Relaxed structures: Ia-3 Tm2O3(110) on R-3c InF3(10-14)

1 cell of Tm2O3(110) on 2 of InF3(10-14), with [1-1-1] along [3-2-1-1]; the film is strained by +4.7% and −1.9% in the plane and −1.0% along its normal. The learned potential PET-MAD placed the film on the substrate, for up to three pairs of terminations. DFT then relaxed up to 6 Å on each side of the interface, with the rest of the substrate held and the rest of the film rigid, and the same atoms of each slab alone.

The interface (84 F, 28 In, 60 O and 40 Tm atoms), relaxed in r2SCAN+rVV10:
212
Lattice="5.0827 7.6715 0 -5.0827 7.6715 0 0 0 50.4" pbc="T T F"
F 1.116 3.408 6.595
F -1.129 7.295 6.633
F 3.954 7.295 6.633
F 1.116 11.08 6.595
In 0.065 2.79 8.1
In -0.064 6.635 8.111
In 0.065 10.462 8.1
In -0.064 14.307 8.111
F -0.81 4.696 8.204
F -4.255 8.529 8.229
F 0.828 8.529 8.229
F -0.81 12.367 8.204
F -3.433 5.92 9.017
F 1.65 5.92 9.017
F -1.642 9.755 9.018
F 3.441 9.755 9.018
F 0.933 3.143 9.954
F -0.924 6.971 9.969
F 4.158 6.971 9.969
F 0.933 10.815 9.954
F -1.752 4.262 10.94
In -2.569 6.166 10.925
In 2.513 6.166 10.925
F -3.332 8.097 10.946
F 1.75 8.097 10.946
In -2.516 10.002 10.923
In 2.567 10.002 10.923
F -1.752 11.933 10.94
F -0.838 1.588 11.867
F 0.838 5.421 11.867
F -0.838 9.259 11.867
F 0.838 13.093 11.867
F 1.673 2.641 12.781
F -1.673 6.476 12.781
F 3.409 6.476 12.781
F 1.673 10.312 12.781
In 0 1.873 13.749
F -0.806 3.791 13.749
In 0 5.709 13.749
F -4.277 7.627 13.749
F 0.805 7.627 13.749
In 0 9.544 13.749
F -0.805 11.462 13.749
In 0 13.38 13.749
F 1.673 4.941 14.717
F -1.673 8.777 14.717
F 3.409 8.777 14.717
F 1.673 12.612 14.717
F 0.868 2.172 15.615
F -0.868 6.008 15.615
F 0.868 9.844 15.615
F -0.868 13.68 15.615
F -1.736 3.323 16.583
In -2.541 5.24 16.583
In 2.541 5.24 16.583
F -3.347 7.158 16.583
F 1.736 7.158 16.583
In -2.541 9.076 16.583
In 2.541 9.076 16.583
F -1.736 10.994 16.583
F 0.868 4.473 17.551
F -0.868 8.308 17.551
F 4.215 8.308 17.551
F 0.868 12.144 17.551
F -1.673 5.54 18.45
F 3.409 5.54 18.45
F -3.409 9.376 18.45
F 1.673 9.376 18.45
In 0 0.936 19.418
F -0.805 2.854 19.418
In 0 4.772 19.418
F -4.277 6.69 19.418
F 0.806 6.69 19.418
In 0 8.608 19.418
F -0.805 10.526 19.418
In 0 12.444 19.418
F 1.673 4.004 20.386
F -1.673 7.84 20.386
F 3.409 7.84 20.386
F 1.673 11.676 20.386
F -0.902 5.046 21.265
F -4.184 8.928 21.276
F 0.919 8.925 21.28
F -0.97 12.681 21.258
F -3.334 6.236 21.998
F 1.7 6.279 21.982
In -2.586 4.346 22.262
In 2.378 4.367 22.278
In -2.52 8.118 22.26
In 2.599 8.114 22.252
F 3.214 10.09 22.403
F -1.95 10.115 22.455
F -0.713 7.613 23.232
F 4.376 7.593 23.24
F 0.678 11.509 23.183
F 0.602 4.001 23.305
F -3.248 7.756 24.134
F -1.842 12.551 24.117
F -1.888 4.783 24.189
F 1.956 7.707 24.166
F 1.077 2.222 24.97
In -0.193 11.548 25.044
In 0.112 7.908 25.116
F -1.297 9.636 25.057
F 3.724 9.67 25.133
In 0 0.249 25.193
F 1.137 9.838 25.151
In -0.265 3.861 25.281
F 0.615 5.8 25.284
F 0.686 13.48 25.342
F -1.573 7.386 26.194
O 3.615 7.524 26.605
Tm -2.717 9.843 26.74
O -1.449 11.757 26.671
Tm 2.301 5.825 26.848
O -1.646 3.962 26.851
F 1.032 11.538 26.856
Tm -2.796 5.811 27.013
O 0.991 7.787 27.046
O -3.912 7.995 27.036
Tm 2.409 9.558 27.049
O 1.037 3.866 27.117
O -1.22 6.076 28.627
Tm 4.798 7.512 28.553
O -1.68 9.619 28.576
Tm -0.502 3.953 28.735
Tm -0.431 11.598 28.656
O 3.254 5.867 28.792
O 3.803 9.496 28.783
O 1.019 13.321 28.759
Tm -0.136 8.043 28.93
O 1.046 9.964 28.865
O 1.078 3.828 30.235
O -4.133 7.975 30.327
Tm -2.657 6.161 30.352
O 1.464 7.617 30.453
Tm 2.372 9.699 30.547
O -1.753 4.076 30.634
Tm -2.675 9.707 30.557
O -1.251 11.481 30.735
Tm 2.359 5.571 30.761
O -1.359 7.91 30.845
Tm -0.152 3.674 32.139
O -3.691 5.804 32.207
O 0.888 9.934 32.216
O 3.712 9.375 32.308
O 3.709 6.178 32.409
Tm -4.923 7.773 32.359
Tm 0.225 7.777 32.362
O 1.374 2.096 32.506
O 0.882 5.626 32.508
Tm -0.134 11.89 32.576
O -1.368 7.675 33.864
O -1.283 4.109 33.953
Tm 2.365 9.969 33.962
O -1.757 11.481 34.076
Tm -2.685 5.868 34.173
Tm 2.396 5.869 34.172
O 1.467 7.929 34.267
O -4.089 7.63 34.392
Tm -2.653 9.44 34.381
O 1.078 11.736 34.48
O 3.911 6.111 35.835
Tm -0.156 7.521 35.768
O 3.417 9.64 35.837
O 1.084 5.559 35.934
O 1.08 2.362 36.036
Tm -0.448 3.965 35.987
Tm -0.514 11.632 35.982
O -1.68 5.935 36.138
O -1.179 9.476 36.129
Tm -0.138 0.39 36.204
O 1.072 11.512 37.49
Tm 2.443 6.141 37.583
O 0.984 7.938 37.58
O -3.614 7.645 37.706
Tm -2.687 9.703 37.798
Tm 2.397 9.704 37.798
O -1.761 11.763 37.89
O -1.275 3.798 38.017
Tm -2.733 5.595 38.012
O 3.72 7.896 38.105
O 0.878 2.262 39.536
Tm -0.14 11.361 39.474
O 1.414 5.795 39.556
O -1.379 9.388 39.63
O -1.376 6.174 39.731
Tm -4.89 7.77 39.691
Tm 0.176 7.79 39.667
O 0.897 13.313 39.817
Tm -0.159 4.222 39.882
O 1.449 9.78 39.861
O 3.7 7.634 41.296
O -1.28 11.757 41.336
Tm -2.745 9.932 41.354
O -1.736 3.833 41.519
Tm -2.683 5.911 41.636
Tm 2.345 5.865 41.636
O -3.651 7.918 41.631
O 0.884 7.676 41.787
O 1.038 4.031 41.904
Tm 2.407 9.465 41.898
Tm 4.864 7.438 43.163
O 0.966 13.204 43.19
Tm -0.534 3.951 43.306
O -1.084 6.087 43.329
O -1.761 9.648 43.3
Tm -0.506 11.647 43.362
O -0.946 1.836 43.484
Tm -0.29 8.161 43.527
O 0.992 9.95 43.484
O 3.322 5.875 43.593

The strained slab of Ia-3 Tm2O3(110) alone (60 O and 40 Tm atoms), relaxed in r2SCAN+rVV10:
100
Lattice="5.0827 7.6715 0 -5.0827 7.6715 0 0 0 30.24" pbc="T T F"
O 3.71 7.633 6.757
O -1.271 11.722 6.817
Tm -2.671 10.101 6.972
O -2.062 3.797 7.051
Tm 2.471 5.903 7.123
O -3.356 7.945 7.106
Tm -2.575 5.87 7.182
O 1.061 7.593 7.309
Tm 2.488 9.339 7.299
O 1.125 4.006 7.363
Tm -0.037 15.229 8.449
O -1.158 6.076 8.688
O -1.648 9.692 8.72
O 1.141 13.269 8.725
Tm -0.51 3.907 8.754
Tm -0.384 11.619 8.793
O 3.906 9.436 8.935
O 1.096 9.974 8.927
O 3.47 5.925 8.975
Tm -0.088 8.059 9.038
O 1.08 3.825 10.337
O -4.075 7.937 10.412
Tm -2.626 6.154 10.458
O 1.486 7.627 10.566
O -1.736 4.075 10.723
Tm -2.663 9.709 10.671
Tm 2.423 9.689 10.658
Tm 2.393 5.581 10.855
O -1.338 7.881 10.948
O -1.234 11.481 10.855
Tm -0.126 3.672 12.241
O -3.665 5.802 12.309
O 0.914 9.931 12.318
O 3.738 9.373 12.41
O 3.735 6.176 12.511
Tm -4.897 7.771 12.461
Tm 0.25 7.775 12.463
O 0.907 5.623 12.61
O -3.683 9.766 12.608
Tm -0.108 11.888 12.678
O -1.342 7.673 13.965
O -1.257 4.107 14.055
Tm 2.391 9.967 14.064
O -1.731 11.479 14.178
Tm -2.66 5.866 14.275
Tm 2.422 5.867 14.273
O 1.493 7.927 14.369
O -4.063 7.628 14.494
Tm -2.628 9.438 14.483
O 1.103 11.734 14.582
O 3.937 6.109 15.937
Tm -0.13 7.519 15.87
O 3.443 9.637 15.939
O 1.11 5.557 16.036
O 1.106 2.36 16.138
Tm -0.422 3.962 16.088
Tm -0.488 11.63 16.084
O -1.654 5.933 16.239
O -1.153 9.474 16.231
Tm -0.113 0.387 16.306
O 1.098 11.509 17.592
Tm 2.468 6.139 17.685
O 1.01 7.935 17.682
O -3.588 7.642 17.808
Tm -2.661 9.701 17.9
Tm 2.423 9.701 17.9
O -1.736 11.761 17.992
O -1.25 3.796 18.118
Tm -2.707 5.593 18.114
O 3.746 7.894 18.207
O 0.904 2.259 19.638
Tm -0.114 11.359 19.576
O 1.44 5.793 19.658
O -1.354 9.386 19.732
O -1.35 6.172 19.833
Tm -4.864 7.768 19.793
Tm 0.201 7.788 19.769
O 0.923 13.311 19.918
Tm -0.133 4.22 19.983
O 1.474 9.778 19.962
O 3.726 7.632 21.398
O -1.254 11.755 21.438
Tm -2.719 9.929 21.456
O -1.71 3.831 21.621
Tm -2.658 5.909 21.738
Tm 2.37 5.863 21.737
O -3.625 7.916 21.733
O 0.909 7.674 21.889
O 1.064 4.029 22.006
Tm 2.433 9.463 21.999
Tm 4.89 7.436 23.265
O 0.992 13.202 23.292
Tm -0.508 3.949 23.408
O -1.058 6.085 23.431
O -1.735 9.646 23.402
Tm -0.48 11.645 23.464
O -0.92 1.834 23.586
Tm -0.264 8.159 23.629
O 1.018 9.948 23.585
O 3.348 5.873 23.695

The interface (84 F, 28 In, 60 O and 40 Tm atoms), relaxed in r2SCAN+rVV10:
212
Lattice="5.0827 7.6715 0 -5.0827 7.6715 0 0 0 51.2" pbc="T T F"
F 1.116 3.408 6.882
F -1.129 7.295 6.92
F 3.954 7.295 6.92
F 1.116 11.08 6.882
In 0.065 2.79 8.387
In -0.064 6.635 8.397
In 0.065 10.462 8.387
In -0.064 14.307 8.397
F -0.81 4.696 8.491
F -4.255 8.529 8.516
F 0.828 8.529 8.516
F -0.81 12.367 8.491
F -3.433 5.92 9.304
F 1.65 5.92 9.304
F -1.642 9.755 9.305
F 3.441 9.755 9.305
F 0.933 3.143 10.241
F 0.933 10.815 10.241
F -0.924 6.971 10.256
F 4.158 6.971 10.256
F -1.752 4.262 11.227
In -2.569 6.166 11.212
In 2.513 6.166 11.212
F -3.332 8.097 11.233
F 1.75 8.097 11.233
In -2.516 10.002 11.21
In 2.567 10.002 11.21
F -1.752 11.933 11.227
F -0.838 1.588 12.154
F 0.838 5.421 12.154
F -0.838 9.259 12.154
F 0.838 13.093 12.154
F 1.673 2.641 13.068
F -1.673 6.476 13.068
F 3.409 6.476 13.068
F 1.673 10.312 13.068
In 0 1.873 14.036
F -0.806 3.791 14.036
In 0 5.709 14.036
F -4.277 7.627 14.036
F 0.805 7.627 14.036
In 0 9.544 14.036
F -0.805 11.462 14.036
In 0 13.38 14.036
F 1.673 4.941 15.004
F -1.673 8.777 15.004
F 3.409 8.777 15.004
F 1.673 12.612 15.004
F 0.868 2.172 15.902
F -0.868 6.008 15.902
F 0.868 9.844 15.902
F -0.868 13.68 15.902
F -1.736 3.323 16.87
In -2.541 5.24 16.87
In 2.541 5.24 16.87
F -3.347 7.158 16.87
F 1.736 7.158 16.87
In -2.541 9.076 16.87
In 2.541 9.076 16.87
F -1.736 10.994 16.87
F 0.868 4.473 17.838
F -0.868 8.308 17.838
F 4.215 8.308 17.838
F 0.868 12.144 17.838
F -1.673 5.54 18.737
F 3.409 5.54 18.737
F -3.409 9.376 18.737
F 1.673 9.376 18.737
In 0 0.936 19.705
F -0.805 2.854 19.705
In 0 4.772 19.705
F -4.277 6.69 19.705
F 0.806 6.69 19.705
In 0 8.608 19.705
F -0.805 10.526 19.705
In 0 12.444 19.705
F 1.673 4.004 20.673
F -1.673 7.84 20.673
F 3.409 7.84 20.673
F 1.673 11.676 20.673
F -0.927 5.109 21.522
F -4.145 8.876 21.572
F 0.835 8.935 21.579
F -0.876 12.679 21.578
F -3.345 6.248 22.294
F 1.824 6.232 22.401
In -2.602 4.345 22.518
In 2.507 4.287 22.544
In 2.512 8.15 22.523
In -2.462 8.078 22.585
F -1.829 10.037 22.591
F 3.211 10.1 22.584
F 0.663 3.92 23.422
F 4.31 7.837 23.589
F -0.759 7.58 23.727
F 0.757 11.725 23.692
F -1.74 4.669 24.33
F 1.817 8.215 24.433
F -3.286 7.695 24.475
F -1.857 12.181 24.48
F 1.26 6.018 25.221
F 1.179 2.417 25.34
F -1.346 9.758 25.344
In 0.007 0.6 25.412
In 0.03 4.308 25.389
In -0.07 11.736 25.593
In -0.053 8.02 25.678
F 1.016 9.97 25.682
F -1.223 2.594 25.849
F -0.558 13.849 25.81
F -1.033 6.084 26.131
Tm 2.565 5.991 27.017
F 3.623 8.105 26.98
O -3.989 8.063 27.147
O 1.524 12.116 27.138
Tm -2.747 9.985 27.212
O 0.991 4.319 27.295
O -1.325 11.696 27.297
O 1.253 7.794 27.375
Tm 2.26 9.899 27.402
O -1.377 8.352 27.498
Tm -2.58 6.433 27.573
O -1.299 2.306 28.887
O 3.596 6.274 28.91
Tm 0.034 12.185 28.92
Tm -0.077 0.438 29.018
O -0.97 6.001 29.076
Tm -0.038 8.041 29.151
O 0.983 10.106 29.192
O 1.448 2.21 29.264
Tm 0.007 4.01 29.3
O -3.796 6.298 29.398
O -1.527 8.301 30.819
Tm 2.554 9.737 30.755
O -1.001 11.828 30.782
Tm 2.841 6.158 30.944
O 1.319 7.762 30.908
O 1.315 4.557 30.986
Tm -2.195 6.157 30.953
O 4.085 8.139 31.047
O -1.496 4.018 31.093
Tm -2.563 10.255 31.141
O -3.782 6.049 32.441
Tm -0.049 8.344 32.54
O 1.386 10.155 32.531
O 0.912 2.184 32.654
Tm -0.018 4.244 32.75
O -0.947 6.304 32.845
Tm -0.016 11.914 32.751
Tm 0.016 0.143 32.959
O 3.663 6.004 32.97
O -1.336 10.111 33.058
Tm -2.57 5.895 34.346
O 1.497 4.486 34.413
O 1.004 8.014 34.415
O -1.329 3.934 34.512
O 3.749 8.408 34.614
Tm -2.928 10.007 34.56
Tm 2.221 10.011 34.565
O -3.592 7.851 34.707
O 0.989 11.981 34.715
Tm 2.531 6.436 34.782
O -1.342 9.886 36.068
Tm 0.029 4.515 36.161
O -1.43 6.312 36.158
O -0.945 13.691 36.284
Tm -0.018 0.406 36.376
Tm -0.016 8.078 36.376
O 0.908 2.466 36.468
O 1.394 9.844 36.595
Tm -0.064 11.641 36.59
O 1.307 6.271 36.683
O -1.022 4.179 38.037
O 3.557 8.308 38.046
Tm -2.565 9.72 37.969
O -3.785 7.75 38.138
Tm -2.254 6.147 38.189
Tm 2.894 6.151 38.191
O 1.295 12.225 38.239
O -1.04 8.142 38.336
O -1.532 11.672 38.338
Tm 2.535 10.264 38.406
O 1.296 6.066 39.766
Tm -0.027 0.657 39.881
O 1.444 2.441 39.888
O 0.912 9.863 39.992
Tm -0.016 4.227 40.065
Tm -0.008 11.915 40.074
O 4.13 6.299 40.152
O -1.476 6 40.321
Tm -0.008 7.81 40.268
O -1.354 2.425 40.39
Tm 2.553 5.895 41.738
O -4.1 7.997 41.848
O -1.334 11.625 41.852
O 1.449 12.161 41.86
Tm -2.828 9.973 42.01
Tm 2.162 10.034 42.028
O 0.955 4.262 42.076
O 1.486 7.867 42.077
O -1.284 8.328 42.087
Tm -2.48 6.36 42.359
O -1.321 2.265 43.511
O 3.63 6.33 43.573
Tm 0.016 12.239 43.576
Tm 0.102 8.05 43.687
Tm 0.008 0.359 43.77
O -0.725 5.99 43.797
O 0.627 10.129 43.836
Tm -0.008 3.858 43.926
O 1.422 2.216 44.057
O -3.816 6.271 44.105

The strained slab of Ia-3 Tm2O3(110) alone (60 O and 40 Tm atoms), relaxed in r2SCAN+rVV10:
100
Lattice="5.0827 7.6715 0 -5.0827 7.6715 0 0 0 30.24" pbc="T T F"
O -4.139 8.085 6.749
Tm 2.384 5.754 6.874
O -1.436 11.649 6.914
O 1.747 12.108 6.911
Tm -2.92 9.953 7.029
O 0.951 4.28 7.064
O 1.598 7.833 7.051
Tm 2.086 9.986 7.063
Tm -2.651 6.521 7.207
O -1.482 8.411 7.178
O -1.395 2.222 8.36
Tm 0.008 12.163 8.405
O 3.607 6.264 8.504
Tm -0.086 0.406 8.64
O -0.982 6.015 8.645
Tm -0.023 8.008 8.639
O 0.912 10.098 8.78
Tm -0.112 3.988 8.915
O 1.324 2.164 8.973
O -3.804 6.341 8.994
Tm 2.504 9.694 10.343
O -1.521 8.303 10.4
O -1.003 11.831 10.353
Tm 2.822 6.14 10.547
Tm -2.205 6.175 10.538
O 1.298 7.753 10.495
O 1.282 4.557 10.568
O -1.547 3.993 10.679
O 4.039 8.141 10.662
Tm -2.557 10.255 10.745
O -3.795 6.04 12.032
Tm -0.062 8.334 12.13
O 1.373 10.145 12.121
O 0.899 2.174 12.244
Tm -0.031 4.234 12.34
Tm -0.03 11.905 12.341
O -0.96 6.294 12.435
Tm 0.002 0.133 12.549
O 3.649 5.995 12.56
O -1.35 10.101 12.648
Tm -2.583 5.886 13.937
O 1.484 4.476 14.004
O 0.99 8.005 14.005
O -1.343 3.924 14.102
O 3.736 8.399 14.204
Tm -2.941 9.997 14.15
Tm 2.208 10.001 14.155
O -3.606 7.841 14.297
O 0.976 11.972 14.306
Tm 2.517 6.426 14.372
O -1.443 6.302 15.748
O -1.355 9.877 15.658
Tm 0.015 4.506 15.751
O -0.958 13.681 15.874
Tm -0.031 0.397 15.966
Tm -0.03 8.068 15.966
O 0.894 2.457 16.058
O 1.38 9.835 16.185
Tm -0.077 11.632 16.18
O 1.293 6.261 16.274
O -1.036 4.169 17.627
O 3.544 8.298 17.636
Tm -2.579 9.71 17.56
O -3.798 7.74 17.728
Tm -2.267 6.138 17.779
Tm 2.88 6.142 17.782
O 1.282 12.215 17.829
O -1.053 8.133 17.926
O -1.546 11.662 17.928
Tm 2.522 10.255 17.996
O 1.283 6.056 19.356
Tm -0.041 0.648 19.471
O 1.43 2.431 19.478
O 0.899 9.854 19.582
Tm -0.029 4.218 19.655
O 4.116 6.289 19.743
Tm -0.021 11.906 19.665
O -1.49 5.99 19.912
Tm -0.021 7.801 19.858
O -1.367 2.415 19.981
Tm 2.539 5.885 21.328
O -4.114 7.987 21.439
O -1.347 11.615 21.442
O 1.436 12.151 21.45
Tm -2.841 9.964 21.6
Tm 2.149 10.024 21.618
O 0.942 4.253 21.667
O 1.472 7.857 21.667
O -1.298 8.319 21.677
Tm -2.493 6.351 21.949
O -1.335 2.256 23.101
O 3.616 6.32 23.164
Tm 0.003 12.229 23.167
Tm 0.089 8.04 23.277
Tm -0.005 0.349 23.361
O -0.739 5.98 23.387
O 0.614 10.119 23.426
Tm -0.021 3.848 23.516
O 1.408 2.207 23.647
O -3.829 6.261 23.695
